Relaxed surfaces of ZrCo2Si2 (I4/mmm)

Miller indices refer to the conventional cell with roughly a = 3.7 Å, c = 9.6 Å. A slab's termination, or an adsorbate's site, needn't be the most stable one. Unless it was free, the lattice is the bulk crystal's, which may come from another functional.

A (001) slab (6 Co, 6 Si and 3 Zr atoms), relaxed in r2SCAN with the first 5 atoms held:
15
Lattice="3.7199 0 0 0 3.7199 0 0 0 28.2183" pbc="T T F"
Zr 1.86 1.86 12.299
Si 0 0 13.478
Co 1.86 0 14.699
Co 0 1.86 14.699
Si 1.86 1.86 15.919
Zr 0 0 7.878
Si 1.86 1.86 8.525
Co 1.86 0 9.872
Co 0 1.86 9.872
Si 0 0 11.145
Zr 0 0 17.047
Si 1.86 1.86 18.289
Co 1.86 0 19.467
Co 0 1.86 19.467
Si 0 0 20.612

A (001) slab (12 Co, 12 Si and 6 Zr atoms), relaxed in r2SCAN:
30
Lattice="3.7199 0 0 0 7.4399 0 0 0 29.3973" pbc="T T F"
Zr 0 7.436 7.978
Si 1.86 1.941 8.596
Si 1.86 5.489 8.585
Co 0 1.846 9.881
Co 1.86 3.718 9.926
Co 0 5.585 9.88
Co 1.86 7.433 9.911
Si 0 3.715 11.113
Si 0 7.434 11.125
Zr 1.86 1.835 12.272
Zr 1.86 5.596 12.288
Si 0 0.003 13.481
Si 0 3.716 13.476
Co 1.86 0.002 14.702
Co 0 1.861 14.699
Co 1.86 3.719 14.698
Co 0 5.578 14.695
Si 1.86 1.864 15.921
Si 1.86 5.577 15.916
Zr 0 3.744 17.126
Zr 0 7.424 17.11
Si 1.86 1.864 18.285
Si 1.86 5.586 18.272
Co 0 1.861 19.471
Co 1.86 3.734 19.516
Co 0 5.587 19.486
Co 1.86 7.435 19.517
Si 0 0.091 20.812
Si 0 3.639 20.801
Zr 1.86 5.584 21.419

A (103) slab (12 Co, 12 Si and 6 Zr atoms), relaxed in r2SCAN:
30
Lattice="3.7199 0 0 -1.86 7.3598 0 0 0 28.3411" pbc="T T F"
Co 1.86 1.561 7.742
Si 0 6.669 7.733
Si 0 2.51 8.266
Zr 1.86 4.694 8.319
Co 0 0.147 8.694
Co 0 6.12 9.963
Si 0 3.892 10.231
Zr 1.86 1.714 10.458
Si 1.86 6.912 10.84
Co 1.86 4.687 11.148
Co 0 3.285 12.363
Si 0 1.084 12.634
Zr 0 6.259 12.939
Si 1.86 4.073 13.287
Co 1.86 1.869 13.565
Co 0 0.468 14.776
Si 1.86 5.624 15.054
Zr 0 3.438 15.402
Si 1.86 1.253 15.707
Co 0 6.412 15.978
Co 1.86 5.01 17.193
Si 1.86 2.785 17.502
Zr 0 0.623 17.883
Si 0 5.805 18.111
Co 0 3.577 18.378
Co 1.86 2.191 19.647
Zr 1.86 5.003 20.022
Si 0 7.187 20.075
Co 0 0.777 20.599
Si 0 3.028 20.608

A (104) slab (22 Co, 22 Si and 11 Zr atoms), relaxed in r2SCAN with the first 20 atoms held:
55
Lattice="3.7199 0 0 0 17.7069 0 0 0 26.1253" pbc="T T F"
Si 0 14.695 11.533
Co 0 8.067 11.55
Si 0 10.291 11.568
Zr 1.86 12.493 11.55
Co 0 16.92 11.55
Si 1.86 4.279 12.541
Zr 0 2.077 12.559
Co 1.86 6.503 12.559
Co 1.86 15.357 12.559
Si 1.86 17.582 12.576
Si 0 11.569 13.549
Co 0 4.94 13.567
Si 0 7.165 13.584
Zr 1.86 9.367 13.567
Co 0 13.794 13.567
Si 1.86 1.153 14.558
Co 1.86 3.377 14.575
Co 1.86 12.231 14.575
Si 1.86 14.456 14.592
Zr 0 16.658 14.575
Si 0 3.265 7.39
Co 0 5.457 7.78
Zr 1.86 1.341 7.867
Si 1.86 6.324 8.397
Si 1.86 10.488 8.443
Co 1.86 3.894 8.499
Co 1.86 12.713 8.742
Zr 0 8.452 8.757
Si 0 0.018 9.442
Si 0 13.534 9.448
Co 0 2.308 9.534
Co 0 11.183 9.526
Zr 1.86 15.663 9.722
Co 1.86 0.764 10.536
Zr 0 5.19 10.486
Si 1.86 7.401 10.539
Si 1.86 3.015 10.554
Co 1.86 9.644 10.583
Co 0 1.799 15.541
Si 0 4.038 15.589
Zr 1.86 6.204 15.613
Si 0 8.462 15.583
Co 0 10.706 15.607
Zr 0 13.431 16.383
Co 1.86 0.251 16.6
Co 1.86 9.126 16.568
Si 1.86 11.37 16.705
Si 1.86 15.582 16.702
Zr 1.86 2.978 17.361
Co 0 16.431 17.37
Co 0 7.44 17.543
Si 0 0.942 17.667
Si 0 5.128 17.718
Co 1.86 5.927 18.47
Si 1.86 8.111 18.49

A (105) slab (28 Co, 28 Si and 14 Zr atoms), relaxed in r2SCAN:
70
Lattice="3.7199 0 0 0 20.9302 0 0 0 26.9412" pbc="T T F"
Si 1.86 2.228 7.567
Si 0 12.734 7.822
Zr 0 0.272 7.877
Co 0 14.914 8.062
Co 1.86 4.367 8.187
Co 0 2.743 8.737
Co 1.86 13.298 8.828
Si 0 5.179 8.886
Si 1.86 15.59 8.92
Si 0 9.31 9.327
Si 1.86 19.737 9.328
Zr 1.86 7.228 9.447
Zr 0 17.67 9.438
Co 1.86 1.071 9.624
Co 0 11.539 9.642
Co 1.86 9.877 10.451
Co 0 20.373 10.492
Si 0 1.686 10.7
Si 1.86 12.1 10.686
Zr 1.86 3.85 10.844
Zr 0 14.341 10.896
Si 0 6.03 11.136
Si 1.86 16.492 11.123
Co 0 8.266 11.373
Co 1.86 18.737 11.354
Co 1.86 6.6 12.21
Co 0 17.067 12.202
Si 1.86 8.822 12.41
Si 0 19.284 12.449
Zr 1.86 0.545 12.579
Zr 0 11.003 12.635
Si 0 2.758 12.789
Si 1.86 13.207 12.777
Co 0 4.959 13.071
Co 1.86 15.419 13.061
Co 1.86 3.296 13.871
Co 0 13.766 13.88
Si 1.86 5.498 14.152
Si 0 15.978 14.164
Zr 1.86 18.183 14.306
Zr 0 7.71 14.362
Si 1.86 9.901 14.493
Si 0 20.364 14.531
Co 0 1.655 14.731
Co 1.86 12.119 14.74
Co 0 10.448 15.587
Co 1.86 20.919 15.569
Si 1.86 2.225 15.805
Si 0 12.693 15.818
Zr 1.86 14.844 16.045
Zr 0 4.405 16.097
Si 1.86 6.569 16.241
Si 0 17.085 16.256
Co 1.86 8.812 16.449
Co 0 19.309 16.49
Co 0 7.184 17.318
Co 1.86 17.646 17.299
Zr 0 1.027 17.494
Zr 1.86 11.516 17.504
Si 0 9.448 17.613
Si 1.86 19.875 17.614
Si 0 13.596 18.022
Si 1.86 3.076 18.056
Co 0 15.887 18.113
Co 1.86 5.512 18.204
Co 0 3.888 18.754
Co 1.86 14.272 18.879
Zr 1.86 7.983 19.065
Si 1.86 16.452 19.12
Si 0 6.027 19.374
